Relaxed structures from a DFT study of an adlayer of iPr-amd on Ni/Si-terminated NiSi(111)

They can include metastable forms and reference structures, such as a clean host or a free molecule. Learned potentials proposed many of the starting structures, and made any amorphous part.

A slab (C24H51N6Ni56Si64), relaxed in rev-vdW-DF2 with the first 68 atoms held:
201
Lattice="12.7812 0 0 -2.3901 12.0786 0 0 0 27.5" pbc="T T F"
Si 12.391 1.375 6
Si 5.402 4.395 6
Si 11.195 7.415 6
Si 4.207 10.434 6
Ni 7.761 0.351 6.214
Ni 0.773 3.371 6.214
Ni 6.566 6.391 6.214
Ni -0.422 9.41 6.214
Si 2.795 2.331 6.349
Si 8.588 5.351 6.349
Si 1.6 8.37 6.349
Si 7.393 11.39 6.349
Si 8.068 2.721 6.425
Si 1.08 5.741 6.425
Si 6.873 8.76 6.425
Si -0.115 11.78 6.425
Ni 10.09 1.681 6.56
Ni 3.102 4.701 6.56
Ni 8.895 7.721 6.56
Ni 1.907 10.74 6.56
Si 5.46 0.657 6.774
Si 11.253 3.677 6.774
Si 4.265 6.697 6.774
Si 10.058 9.716 6.774
Ni 4.741 2.824 7.511
Ni 10.534 5.844 7.511
Ni 3.546 8.863 7.511
Ni 9.339 11.883 7.511
Ni 1.213 1.257 7.78
Ni 7.007 4.277 7.78
Ni 0.018 7.296 7.78
Ni 5.811 10.316 7.78
Si 7.483 0.404 8.517
Si 0.494 3.424 8.517
Si 6.288 6.443 8.517
Si -0.701 9.463 8.517
Ni 8.646 2.4 8.731
Ni 1.658 5.42 8.731
Ni 7.451 8.439 8.731
Ni 0.463 11.459 8.731
Si 10.668 1.36 8.866
Si 3.16 1.75 8.942
Si 3.68 4.379 8.866
Si 8.953 4.77 8.942
Si 9.473 7.399 8.866
Si 1.965 7.789 8.942
Si 2.485 10.419 8.866
Si 7.758 10.809 8.942
Ni 5.182 0.71 9.077
Ni 10.975 3.73 9.077
Ni 3.987 6.749 9.077
Ni 9.78 9.769 9.077
Si 6.345 2.706 9.291
Si -0.643 5.725 9.291
Si 5.15 8.745 9.291
Si -1.838 11.765 9.291
Ni -0.167 1.853 10.028
Ni 5.627 4.873 10.028
Ni -1.362 7.892 10.028
Ni 4.432 10.912 10.028
Ni 9.087 0.286 10.296
Ni 2.099 3.305 10.296
Ni 7.892 6.325 10.296
Ni 0.903 9.345 10.296
Si 8.368 2.453 11.033
Si 1.38 5.472 11.033
Si 7.173 8.492 11.033
Si 0.185 11.512 11.033
Ni 2.547 7.455 11.207
Ni 3.724 1.438 11.251
Ni 9.497 4.461 11.274
Ni 8.297 10.509 11.27
Si 5.768 0.377 11.396
Si 11.01 0.81 11.445
Si 11.55 3.409 11.419
Si 4.036 3.812 11.445
Si 4.579 6.412 11.4
Si 9.816 6.84 11.442
Si 10.331 9.439 11.392
Ni 4.851 8.769 11.546
Si 2.833 9.835 11.453
Ni -2.158 11.795 11.528
Ni 6.041 2.73 11.554
Ni -0.943 5.771 11.558
Si 0.264 7.752 11.767
Si 1.427 1.708 11.874
Si 7.194 4.754 11.901
Si 6.001 10.794 11.884
Ni -0.464 9.923 12.48
Ni 0.733 3.913 12.591
Ni 6.501 6.966 12.621
Ni 7.693 0.938 12.661
Ni 2.943 5.375 12.827
Ni 8.749 8.417 12.842
Ni 1.727 11.383 12.826
Ni 9.954 2.362 12.875
Ni 11.546 0.446 13.64
Si 3.511 1.432 13.617
Si 9.205 4.439 13.64
Ni 10.316 6.52 13.644
Si 2.23 7.446 13.579
Ni 4.531 3.524 13.677
Ni 3.311 9.536 13.659
Si 8.017 10.464 13.654
Si -1.674 11.412 13.802
Si 6.535 2.528 13.864
Si -0.586 5.359 13.877
Si 4.858 5.917 13.938
Ni -0.129 7.644 13.947
Si 5.295 8.495 13.875
Si 10.756 8.898 13.934
Si 3.651 11.923 13.898
Si 11.959 2.804 13.963
Ni 1.207 1.635 14.183
Ni 6.881 4.826 14.24
Ni 5.681 10.814 14.186
Si 9.376 0.625 14.326
Si 2.323 3.685 14.278
Si 8.157 6.729 14.293
Si 1.076 9.58 14.29
H 1.135 5.742 15.52
H 9.308 8.593 15.754
H 4.087 9.545 15.924
H 10.905 1.962 16.029
N 1.939 3.944 16.047
H 0.084 11.876 16.002
N 9.227 0.814 16.147
N 8.112 6.988 16.099
N 1.671 1.663 16.217
H 8.877 3.497 16.175
H 4.971 4.156 16.227
N 5.443 11.044 16.171
N 6.765 5.113 16.256
H 10.269 11.816 16.396
H 6.784 2.39 16.512
C 1.423 5.272 16.478
H 3.365 6.263 16.526
H 2.92 11.696 16.631
C 9.003 8.04 16.659
C 1.949 0.333 16.818
C 10.124 1.812 16.798
C 1.857 2.817 16.821
H -0.597 4.55 16.778
H 10.539 6.525 16.833
C 4.432 10.144 16.786
C 6.025 12.027 16.828
C 7.482 6.042 16.857
C 9.484 3.177 17.034
C 5.77 4.279 16.983
H 1.979 7.269 16.998
H 11.136 8.179 17.002
H 7.521 9.599 16.956
C 2.416 6.259 17.084
H -1.481 10.546 17.097
C -1.714 11.622 17.126
H 10.276 3.926 17.189
H 2.331 10.121 17.195
C 6.228 2.864 17.333
C 0.129 5.207 17.281
H -0.291 6.22 17.308
C 10.305 7.505 17.267
H 5.679 8.437 17.282
C 3.165 10.837 17.276
H 5.337 2.245 17.531
C 8.319 9.098 17.522
C 4.968 9.112 17.779
H 9.073 9.855 17.787
H 3.81 0.775 17.907
H 8.851 3.179 17.932
C 2.868 0.228 18.037
H 11.062 0.272 18.041
C 10.876 1.351 18.052
H 11.852 1.859 18.071
H 4.957 5.989 18.101
H 2.621 6.07 18.148
H 4.119 8.506 18.134
H -2.08 11.866 18.134
H 6.85 2.853 18.241
C 5.104 4.908 18.215
H 0.723 11.243 18.156
C 8.239 0.132 18.316
C 2.004 2.982 18.317
H 4.118 4.45 18.331
H 0.25 4.875 18.321
H 3.201 11.182 18.32
C 7.707 6.056 18.352
H 10.283 7.424 18.366
H 7.903 8.7 18.458
H 8.305 1.187 18.596
H 1.969 4.035 18.598
H 8.711 6.417 18.578
H 4.882 11.831 18.645
H 2.97 2.591 18.655
H 5.458 9.558 18.657
H 7.619 5.045 18.756
H 1.214 2.445 18.859
H 6.99 6.704 18.876
H 6.629 11.661 18.863
H 2.384 0.548 18.969
H 10.351 1.611 18.981
H 5.655 4.722 19.147

A slab (C24H51N6Ni56Si64), relaxed in rev-vdW-DF2 with the first 68 atoms held:
201
Lattice="12.7812 0 0 -2.3901 12.0786 0 0 0 27.5" pbc="T T F"
Si 12.391 1.375 6
Si 5.402 4.395 6
Si 11.195 7.415 6
Si 4.207 10.434 6
Ni 7.761 0.351 6.214
Ni 0.773 3.371 6.214
Ni 6.566 6.391 6.214
Ni -0.422 9.41 6.214
Si 2.795 2.331 6.349
Si 8.588 5.351 6.349
Si 1.6 8.37 6.349
Si 7.393 11.39 6.349
Si 8.068 2.721 6.425
Si 1.08 5.741 6.425
Si 6.873 8.76 6.425
Si -0.115 11.78 6.425
Ni 10.09 1.681 6.56
Ni 3.102 4.701 6.56
Ni 8.895 7.721 6.56
Ni 1.907 10.74 6.56
Si 5.46 0.657 6.774
Si 11.253 3.677 6.774
Si 4.265 6.697 6.774
Si 10.058 9.716 6.774
Ni 4.741 2.824 7.511
Ni 10.534 5.844 7.511
Ni 3.546 8.863 7.511
Ni 9.339 11.883 7.511
Ni 1.213 1.257 7.78
Ni 7.007 4.277 7.78
Ni 0.018 7.296 7.78
Ni 5.811 10.316 7.78
Si 7.483 0.404 8.517
Si 0.494 3.424 8.517
Si 6.288 6.443 8.517
Si -0.701 9.463 8.517
Ni 8.646 2.4 8.731
Ni 1.658 5.42 8.731
Ni 7.451 8.439 8.731
Ni 0.463 11.459 8.731
Si 10.668 1.36 8.866
Si 3.16 1.75 8.942
Si 3.68 4.379 8.866
Si 8.953 4.77 8.942
Si 9.473 7.399 8.866
Si 1.965 7.789 8.942
Si 2.485 10.419 8.866
Si 7.758 10.809 8.942
Ni 5.182 0.71 9.077
Ni 10.975 3.73 9.077
Ni 3.987 6.749 9.077
Ni 9.78 9.769 9.077
Si 6.345 2.706 9.291
Si -0.643 5.725 9.291
Si 5.15 8.745 9.291
Si -1.838 11.765 9.291
Ni -0.167 1.853 10.028
Ni 5.627 4.873 10.028
Ni -1.362 7.892 10.028
Ni 4.432 10.912 10.028
Ni 9.087 0.286 10.296
Ni 2.099 3.305 10.296
Ni 7.892 6.325 10.296
Ni 0.903 9.345 10.296
Si 8.368 2.453 11.033
Si 1.38 5.472 11.033
Si 7.173 8.492 11.033
Si 0.185 11.512 11.033
Ni 9.537 4.434 11.212
Ni 8.323 10.498 11.25
Ni 3.7 1.442 11.283
Ni 2.503 7.49 11.265
Si 5.754 0.388 11.422
Si 11.019 0.795 11.447
Si 11.57 3.39 11.411
Si 4.023 3.824 11.439
Si 4.54 6.424 11.386
Si 9.823 6.815 11.447
Si 10.366 9.438 11.394
Ni -0.941 5.746 11.545
Ni 4.831 8.778 11.531
Si 2.827 9.87 11.451
Ni -2.148 11.793 11.54
Ni 6.043 2.752 11.556
Si 7.252 4.732 11.767
Si 1.397 1.741 11.919
Si 0.207 7.774 11.88
Si 6.027 10.769 11.877
Ni 6.522 6.905 12.479
Ni 7.724 0.893 12.591
Ni 0.711 3.94 12.633
Ni -0.491 9.998 12.673
Ni 9.938 2.361 12.833
Ni 2.959 5.406 12.834
Ni 8.71 8.357 12.818
Ni 1.77 11.42 12.881
Ni 4.521 3.504 13.642
Si 9.213 4.422 13.585
Si 2.224 7.448 13.644
Si 8.116 10.496 13.612
Ni 11.525 0.504 13.677
Si 3.42 1.424 13.652
Ni 10.294 6.51 13.65
Ni 3.364 9.509 13.651
Si 5.321 8.402 13.807
Si -1.592 11.652 13.795
Si 6.392 2.336 13.866
Ni 6.856 4.622 13.946
Si -0.507 5.468 13.874
Si 4.968 5.883 13.929
Si 10.629 8.895 13.885
Si 11.853 2.884 13.975
Si 3.779 11.863 13.969
Ni -0.119 7.788 14.179
Ni 5.818 10.706 14.187
Si 9.311 0.69 14.285
Ni 1.108 1.812 14.308
Si 2.367 3.74 14.298
Si 8.06 6.559 14.287
Si 1.192 9.676 14.335
H 8 2.716 15.529
H 3.671 5.527 15.717
H 11.079 6.484 15.909
N 8.909 0.962 16.049
H 7.117 8.888 16.015
N 2.303 4.073 16.09
H 2.682 11.036 16.07
H 3.1 0.491 16.2
N -0.382 8.013 16.162
N 1.022 9.854 16.156
N 6.311 10.754 16.218
H 9.827 11.706 16.189
N 1.133 2.076 16.346
H 4.546 8.828 16.42
C 8.289 2.244 16.487
H 10.061 3.52 16.529
H 1.722 6.728 16.529
H -1.235 11.36 16.491
C 3.194 5.135 16.631
H 9.858 8.594 16.635
H 6.388 1.244 16.784
C -1.369 7.085 16.773
C 0.193 8.994 16.826
C 6.606 9.436 16.832
C 1.901 10.853 16.831
C 6.463 11.91 16.823
H 11.168 1.598 16.889
C 1.72 3.133 16.885
C -2.138 11.815 16.918
C 3.619 0.117 17.093
C 9.176 3.302 17.144
C 6.978 2.051 17.245
H 6.402 2.979 17.156
H 4.549 3.56 17.247
H 8.584 4.23 17.208
C 2.494 6.358 17.217
H 9.314 7.002 17.195
H 5.567 7.58 17.18
C 5.335 8.657 17.166
C 0.452 1.19 17.331
H 5.266 5.18 17.254
H -0.052 5.428 17.258
H 3.247 7.149 17.339
C 10.13 7.739 17.274
H 4.382 0.858 17.377
C 4.351 4.612 17.49
C 11.877 1.773 17.709
C -0.798 6.063 17.756
H 10.371 11.242 17.822
H 2.895 0.055 17.92
H 11.919 2.855 17.888
H 8.474 9.918 17.887
H 2.862 9.303 18.048
C 7.543 9.357 18.038
H 11.159 5.414 18.093
C 2.651 10.377 18.082
H 3.614 10.907 18.126
H 1.09 1.155 18.229
H 9.504 3.034 18.16
H 2.033 6.184 18.201
H 7.805 8.298 18.165
H 4.962 8.942 18.16
C 8.985 0.005 18.319
H 7.104 1.839 18.317
H 10.163 8.079 18.319
C -0.01 9.186 18.309
C 1.804 3.324 18.387
H 8.924 1.058 18.594
H 11.486 1.286 18.616
H 2.119 4.332 18.644
H 4.17 4.696 18.572
H -0.339 6.517 18.647
H -0.962 8.764 18.631
H 0.001 10.247 18.579
H 7.57 11.721 18.661
H 2.537 2.62 18.815
H 0.843 3.144 18.878
H 0.787 8.681 18.873
H 5.815 11.527 18.857
H 7.067 9.679 18.972
H 2.109 10.603 19.011

A slab (C32H68N8Ni56Si64), relaxed in rev-vdW-DF2 with the first 68 atoms held:
228
Lattice="12.7812 0 0 -2.3901 12.0786 0 0 0 27.5" pbc="T T F"
Si 12.391 1.375 6
Si 5.402 4.395 6
Si 11.195 7.415 6
Si 4.207 10.434 6
Ni 7.761 0.351 6.214
Ni 0.773 3.371 6.214
Ni 6.566 6.391 6.214
Ni -0.422 9.41 6.214
Si 2.795 2.331 6.349
Si 8.588 5.351 6.349
Si 1.6 8.37 6.349
Si 7.393 11.39 6.349
Si 8.068 2.721 6.425
Si 1.08 5.741 6.425
Si 6.873 8.76 6.425
Si -0.115 11.78 6.425
Ni 10.09 1.681 6.56
Ni 3.102 4.701 6.56
Ni 8.895 7.721 6.56
Ni 1.907 10.74 6.56
Si 5.46 0.657 6.774
Si 11.253 3.677 6.774
Si 4.265 6.697 6.774
Si 10.058 9.716 6.774
Ni 4.741 2.824 7.511
Ni 10.534 5.844 7.511
Ni 3.546 8.863 7.511
Ni 9.339 11.883 7.511
Ni 1.213 1.257 7.78
Ni 7.007 4.277 7.78
Ni 0.018 7.296 7.78
Ni 5.811 10.316 7.78
Si 7.483 0.404 8.517
Si 0.494 3.424 8.517
Si 6.288 6.443 8.517
Si -0.701 9.463 8.517
Ni 8.646 2.4 8.731
Ni 1.658 5.42 8.731
Ni 7.451 8.439 8.731
Ni 0.463 11.459 8.731
Si 10.668 1.36 8.866
Si 3.16 1.75 8.942
Si 3.68 4.379 8.866
Si 8.953 4.77 8.942
Si 9.473 7.399 8.866
Si 1.965 7.789 8.942
Si 2.485 10.419 8.866
Si 7.758 10.809 8.942
Ni 5.182 0.71 9.077
Ni 10.975 3.73 9.077
Ni 3.987 6.749 9.077
Ni 9.78 9.769 9.077
Si 6.345 2.706 9.291
Si -0.643 5.725 9.291
Si 5.15 8.745 9.291
Si -1.838 11.765 9.291
Ni -0.167 1.853 10.028
Ni 5.627 4.873 10.028
Ni -1.362 7.892 10.028
Ni 4.432 10.912 10.028
Ni 9.087 0.286 10.296
Ni 2.099 3.305 10.296
Ni 7.892 6.325 10.296
Ni 0.903 9.345 10.296
Si 8.368 2.453 11.033
Si 1.38 5.472 11.033
Si 7.173 8.492 11.033
Si 0.185 11.512 11.033
Ni 3.738 1.439 11.247
Ni 9.527 4.461 11.249
Ni 2.518 7.471 11.232
Ni 8.329 10.499 11.231
Si 5.784 0.386 11.421
Si 11.565 3.394 11.431
Si 4.558 6.411 11.431
Si 10.357 9.429 11.412
Si 2.836 9.851 11.444
Si 11.012 0.801 11.456
Si 4.023 3.819 11.472
Ni -0.957 5.745 11.539
Si 9.817 6.834 11.465
Ni 6.047 2.751 11.559
Ni 4.858 8.773 11.558
Ni -2.136 11.793 11.557
Si 7.235 4.739 11.747
Si 1.439 1.722 11.77
Si 6.029 10.783 11.766
Si 0.214 7.756 11.863
Ni 7.742 0.908 12.645
Ni 6.518 6.935 12.623
Ni -0.472 9.955 12.627
Ni 0.731 3.946 12.661
Ni 9.932 2.339 12.895
Ni 2.933 5.352 12.89
Ni 8.71 8.365 12.873
Ni 1.745 11.398 12.87
Ni 11.519 0.449 13.644
Si 3.393 1.412 13.589
Si 9.16 4.413 13.603
Si 2.24 7.459 13.563
Ni 3.376 9.52 13.63
Si 7.974 10.489 13.561
Ni 4.508 3.475 13.682
Ni 10.264 6.487 13.686
Si -0.511 5.479 13.844
Si 6.433 2.365 13.866
Si 11.885 2.84 13.93
Ni 6.82 4.632 13.91
Si 5.339 8.458 13.886
Si 10.655 8.881 13.911
Si -1.716 11.436 13.88
Si 3.704 11.887 13.92
Ni 1.062 1.662 13.951
Si 4.892 5.854 13.96
Ni 5.672 10.742 13.963
Ni -0.109 7.788 14.169
Si 1.225 9.655 14.355
Si 9.387 0.594 14.499
Si 2.364 3.607 14.488
Si 8.053 6.574 14.454
H 8.216 9.071 15.539
H 1.858 6.281 15.728
H 11.629 0.715 15.84
H 2.63 0.549 15.981
H 0.991 1.279 16.011
H 8.55 3.699 15.969
H 10.806 6.804 15.989
N -0.289 7.949 16.149
H 7.042 0.171 16.234
H 7.034 1.944 16.212
H 3.589 6.239 16.15
H 3.881 9.022 16.194
N 1.252 9.676 16.195
H 2.616 11.2 16.151
N 9.627 0.855 16.297
N 2.304 3.669 16.31
H 6.142 4.202 16.342
N 7.749 6.652 16.255
H 6.74 9.721 16.294
H 11.171 3.091 16.384
H 9.793 4.877 16.453
C 7.65 9.129 16.475
C 1.919 1.118 16.595
H -0.363 5.153 16.553
C 2.567 6.134 16.556
H 4.522 1.835 16.715
C 11.051 0.949 16.756
C 7.248 1.065 16.845
C 8.855 4.401 16.761
C -1.306 7.097 16.821
C 0.479 8.756 16.849
C 2.35 10.419 16.887
C 7.348 7.773 17.019
C 2.473 2.421 17.135
C 7.782 5.417 17.108
C 3.592 9.558 17.108
C 11.439 2.365 17.169
C 2.386 4.795 17.181
H 8.259 9.68 17.199
C 8.671 1.071 17.293
H -0.258 2.434 17.328
C 6.421 4.75 17.256
H 2.414 6.932 17.287
H 1.619 0.471 17.439
C -0.715 5.803 17.372
H 10.321 8.834 17.42
H 4.437 10.198 17.409
H 9.785 11.257 17.375
C 3.941 2.292 17.533
H 5.644 5.494 17.476
H 6.552 1.091 17.686
H 9.056 3.794 17.655
H 4.363 3.274 17.762
C 10.568 7.834 17.808
C 9.072 11.979 17.81
H 11.305 5.247 17.939
H 9.633 7.271 17.912
H 3.443 8.821 17.909
H 1.906 2.651 18.046
H 0.14 5.965 18.034
H 10.933 2.651 18.098
H 6.46 4.03 18.091
H 8.032 5.818 18.103
N 6.856 7.591 18.2
C 1.991 11.161 18.181
H 8.207 11.44 18.205
H 0.974 11.569 18.162
H 2.687 11.998 18.287
H 4.04 1.678 18.437
N 2.351 4.583 18.45
C 0.565 8.666 18.352
N 9.057 1.279 18.507
H 6.366 9.647 18.541
H 11.945 0.387 18.67
H 0.152 7.728 18.716
H 1.608 8.705 18.676
H 10.982 7.949 18.818
H 0.029 9.494 18.836
H 2.609 6.603 19.134
C 6.636 8.723 19.094
H 2.111 10.545 19.079
H 7.176 2.017 19.217
H 8.749 9.312 19.277
H 4.741 5.392 19.521
C 2.557 5.553 19.498
H 4.593 8.079 19.499
C 8.116 1.553 19.581
H 4.884 11.617 19.61
C 7.906 9.004 19.911
H 8.999 3.494 20.034
C 5.493 8.383 20.05
H 0.434 5.648 20.062
C 3.888 5.231 20.193
C 7.758 0.247 20.299
C 8.762 2.55 20.547
H 3.885 4.177 20.512
C 1.414 5.449 20.516
H 8.201 8.092 20.453
H 7.723 9.804 20.645
H 5.786 7.543 20.696
H 5.243 9.247 20.685
H 6.284 11.85 20.683
H 9.699 2.135 20.949
H 1.386 4.431 20.934
H 7.078 0.432 21.145
H 4.024 5.867 21.08
H 1.568 6.162 21.339
H 8.086 2.777 21.385

A slab (C32H68N8Ni56Si64), relaxed in rev-vdW-DF2 with the first 68 atoms held:
228
Lattice="12.7812 0 0 -2.3901 12.0786 0 0 0 27.5" pbc="T T F"
Si 12.391 1.375 6
Si 5.402 4.395 6
Si 11.195 7.415 6
Si 4.207 10.434 6
Ni 7.761 0.351 6.214
Ni 0.773 3.371 6.214
Ni 6.566 6.391 6.214
Ni -0.422 9.41 6.214
Si 2.795 2.331 6.349
Si 8.588 5.351 6.349
Si 1.6 8.37 6.349
Si 7.393 11.39 6.349
Si 8.068 2.721 6.425
Si 1.08 5.741 6.425
Si 6.873 8.76 6.425
Si -0.115 11.78 6.425
Ni 10.09 1.681 6.56
Ni 3.102 4.701 6.56
Ni 8.895 7.721 6.56
Ni 1.907 10.74 6.56
Si 5.46 0.657 6.774
Si 11.253 3.677 6.774
Si 4.265 6.697 6.774
Si 10.058 9.716 6.774
Ni 4.741 2.824 7.511
Ni 10.534 5.844 7.511
Ni 3.546 8.863 7.511
Ni 9.339 11.883 7.511
Ni 1.213 1.257 7.78
Ni 7.007 4.277 7.78
Ni 0.018 7.296 7.78
Ni 5.811 10.316 7.78
Si 7.483 0.404 8.517
Si 0.494 3.424 8.517
Si 6.288 6.443 8.517
Si -0.701 9.463 8.517
Ni 8.646 2.4 8.731
Ni 1.658 5.42 8.731
Ni 7.451 8.439 8.731
Ni 0.463 11.459 8.731
Si 10.668 1.36 8.866
Si 3.16 1.75 8.942
Si 3.68 4.379 8.866
Si 8.953 4.77 8.942
Si 9.473 7.399 8.866
Si 1.965 7.789 8.942
Si 2.485 10.419 8.866
Si 7.758 10.809 8.942
Ni 5.182 0.71 9.077
Ni 10.975 3.73 9.077
Ni 3.987 6.749 9.077
Ni 9.78 9.769 9.077
Si 6.345 2.706 9.291
Si -0.643 5.725 9.291
Si 5.15 8.745 9.291
Si -1.838 11.765 9.291
Ni -0.167 1.853 10.028
Ni 5.627 4.873 10.028
Ni -1.362 7.892 10.028
Ni 4.432 10.912 10.028
Ni 9.087 0.286 10.296
Ni 2.099 3.305 10.296
Ni 7.892 6.325 10.296
Ni 0.903 9.345 10.296
Si 8.368 2.453 11.033
Si 1.38 5.472 11.033
Si 7.173 8.492 11.033
Si 0.185 11.512 11.033
Ni 3.733 1.428 11.221
Ni 9.523 4.462 11.24
Ni 2.511 7.478 11.26
Ni 8.33 10.501 11.251
Si 5.778 0.382 11.417
Si 11.544 3.389 11.417
Si 4.032 3.82 11.44
Si 4.591 6.44 11.412
Si 10.365 9.432 11.418
Si 2.83 9.862 11.427
Si 11.008 0.802 11.464
Si 9.821 6.834 11.466
Ni 4.856 8.786 11.536
Ni -2.154 11.783 11.539
Ni 6.045 2.747 11.558
Ni -0.945 5.752 11.559
Si 1.421 1.714 11.839
Si 7.229 4.74 11.75
Si 6.035 10.788 11.767
Si 0.197 7.771 11.915
Ni 0.7 3.946 12.598
Ni 6.551 6.938 12.636
Ni 7.733 0.917 12.655
Ni -0.463 9.959 12.664
Ni 2.958 5.401 12.82
Ni 9.942 2.344 12.897
Ni 8.718 8.369 12.894
Ni 1.744 11.384 12.89
Si 3.479 1.439 13.546
Si 9.161 4.411 13.584
Si 2.214 7.432 13.598
Ni 3.393 9.513 13.585
Si 7.972 10.489 13.6
Ni 11.493 0.459 13.675
Ni 4.517 3.513 13.659
Ni 10.29 6.487 13.677
Si 5.342 8.468 13.823
Si -1.726 11.485 13.835
Si 6.447 2.396 13.865
Ni 6.829 4.645 13.921
Si -0.513 5.461 13.908
Si 4.911 5.876 13.95
Si 10.667 8.863 13.892
Si 3.7 11.885 13.913
Si 11.91 2.832 13.954
Ni 5.667 10.75 13.959
Ni 1.165 1.719 14.116
Si 2.322 3.716 14.222
Ni -0.112 7.794 14.288
Si 1.326 9.589 14.444
Si 9.331 0.621 14.512
Si 8.113 6.547 14.461
H 7.823 8.996 15.604
H -0.046 11.84 15.655
H 9.062 3.689 15.871
H 2.396 5.931 15.889
N 1.729 1.675 16.024
N 2.078 3.929 16.008
H 3.47 7.671 15.979
H 11.397 0.293 16.087
H 3.47 10.147 16.093
H 6.721 1.838 16.191
H 10.228 4.992 16.223
H 10.692 7.07 16.169
H 6.159 9.125 16.186
H 6.879 0.082 16.338
N 9.434 0.888 16.332
N 7.908 6.538 16.284
N -0.306 8.072 16.327
N 1.534 9.482 16.297
H 6.544 4.152 16.384
C 2.305 0.42 16.541
H 4.188 1.511 16.479
H 11.531 2.741 16.507
C 7.191 8.894 16.494
H 10.17 9.442 16.505
C 9.371 4.436 16.621
H 1.971 11.844 16.625
C 1.992 2.773 16.701
C 2.472 5.174 16.685
H 4.562 5.864 16.66
C 10.802 0.715 16.921
C 7.026 1.031 16.878
H 4.381 4.141 16.912
C 3.543 8.191 16.941
C 2.928 9.576 16.865
C 3.767 0.616 16.963
C 11.217 7.599 16.983
C 0.567 8.8 16.989
H -1.962 11.615 17.038
C 8.226 5.31 17.09
C 7.327 7.533 17.092
C 3.937 5.113 17.159
H 4.605 8.249 17.215
H 7.49 9.664 17.21
C 8.451 1.184 17.288
C 11.498 2.012 17.333
C 6.996 4.455 17.344
C 10.323 8.769 17.364
H 9.699 3.856 17.493
C -0.992 11.778 17.519
H -0.25 1.768 17.598
H 1.138 6.588 17.617
H 6.353 1.061 17.739
H 0.57 4.939 17.692
H 3.044 7.597 17.718
H 9.354 8.374 17.682
H -0.569 10.8 17.749
C 1.465 5.562 17.771
H 11.56 5.584 17.772
H 7.287 3.549 17.887
H 6.27 5.011 17.941
H 9.132 10.96 17.877
H 3.904 0.724 18.05
H 8.514 5.73 18.067
C 11.311 6.585 18.137
C 8.428 11.774 18.085
H 10.998 2.458 18.2
C 2.181 2.776 18.2
H 4.036 5.28 18.243
H 10.718 9.364 18.197
C 3.219 10.257 18.22
H 4.282 10.544 18.195
N 7.022 7.257 18.319
H 7.439 11.336 18.256
H 2.644 11.161 18.428
H 1.226 0.227 18.468
N 8.835 1.525 18.473
H 3.039 3.376 18.519
C 0.585 8.924 18.502
H 2.297 1.771 18.594
H 10.315 6.521 18.599
H 1.28 3.2 18.665
H 6.096 9.148 18.726
H 1.87 5.468 18.789
H 0.928 9.915 18.805
H -0.761 6.843 18.929
H 1.272 8.186 18.943
H -0.399 8.755 18.939
H 11.115 0.174 19.029
H 3.103 9.563 19.063
C 6.529 8.266 19.242
H 6.901 1.944 19.315
H 4.602 7.27 19.483
C 7.951 1.725 19.603
H 8.45 9.271 19.559
H 8.465 3.84 19.818
H 5.169 11.673 19.906
C 5.43 7.637 20.105
C 7.673 8.756 20.139
C 8.464 2.918 20.417
C 7.946 0.457 20.469
H 8.137 7.896 20.648
H 5.841 6.781 20.663
H 8.972 0.218 20.791
H 9.495 2.726 20.752
H 5.031 8.369 20.824
H 7.296 9.455 20.902
H 7.832 3.086 21.303
H 7.321 0.597 21.364
